Cubic InTiF4 from first principles

The formula and the starting structure were drawn at random, so another structure may well be more stable.

Method
Quantum ESPRESSO relaxed the cell in PBEsol, with GBRV 1.5 ultrasoft PBEsol pseudopotentials, cutoffs of 50 Ry for the orbitals and 400 Ry for the density, and Gaussian smearing of 0.1 eV. A copy was also relaxed with the machine-learned potential MACE-MPA-0.

Computing times, on virtual CPUs of a shared server
Method | k-points | One run
PBEsol (Quantum ESPRESSO) | 7×7×7 | 1.8 min on 2 CPUs
r2SCAN (VASP) | 7×7×7 | not given
MACE-MPA-0 | n/a | under 1 s on 1 CPU
One run is the wall time to compute the 6-atom cell from scratch, at fixed geometry with those k-points, plus any analysis of its bands, orbitals and charges, which differs between methods.

PBEsol often misses the gap of magnetic compounds like this one. Bulk InTiF4 was computed with parallel spins. At its relaxed geometry under PBEsol, one antiparallel start ends within 15 meV per magnetic atom, so the true order is left open.

Structure
Cubic, P-43m (No. 215), with a = 5.090 Å
F 4e (0.210, 0.210, 0.790)
Ti 1a (0, 0, 0)
In 1b (1/2, 1/2, 1/2)

Ti has 4 F at 1.86 Å; In has 4 F at 2.55 Å.

Properties
Method | Formation energy (eV/atom) | Spin moment per atom (μB) | Volume per atom (Å³)
PBEsol | −2.516 | 0.17 | 21.98
MACE-MPA-0 | n/a | n/a | 22.30

It has no band gap in PBEsol.

Stability
At 0 K, MACE-MPA-0 finds it unstable, with imaginary vibration at the zone centre (down to 54i cm⁻¹).